Relaxed surfaces of ZnIn2S4 (P-3m1)

Miller indices refer to the conventional cell with roughly a = 3.9 Å, c = 24.7 Å. A slab's termination, or an adsorbate's site, needn't be the most stable one. Unless it was free, the lattice is the bulk crystal's, which may come from another functional.

A (0001) slab (4 In, 8 S and 2 Zn atoms), relaxed in r2SCAN+rVV10:
14
Lattice="3.8829 0 0 -1.9415 3.3627 0 0 0 36.084" pbc="T T F"
S 1.941 1.121 7.154
In 0 2.242 8.289
S 0 2.242 10.674
In 0 0 12.293
S 1.941 1.121 13.485
S 0 2.242 16.516
Zn 1.941 1.121 17
Zn 0 2.242 19.084
S 1.941 1.121 19.568
S 0 2.242 22.599
In 0 0 23.791
S 1.941 1.121 25.41
In 1.941 1.121 27.795
S 0 2.242 28.93
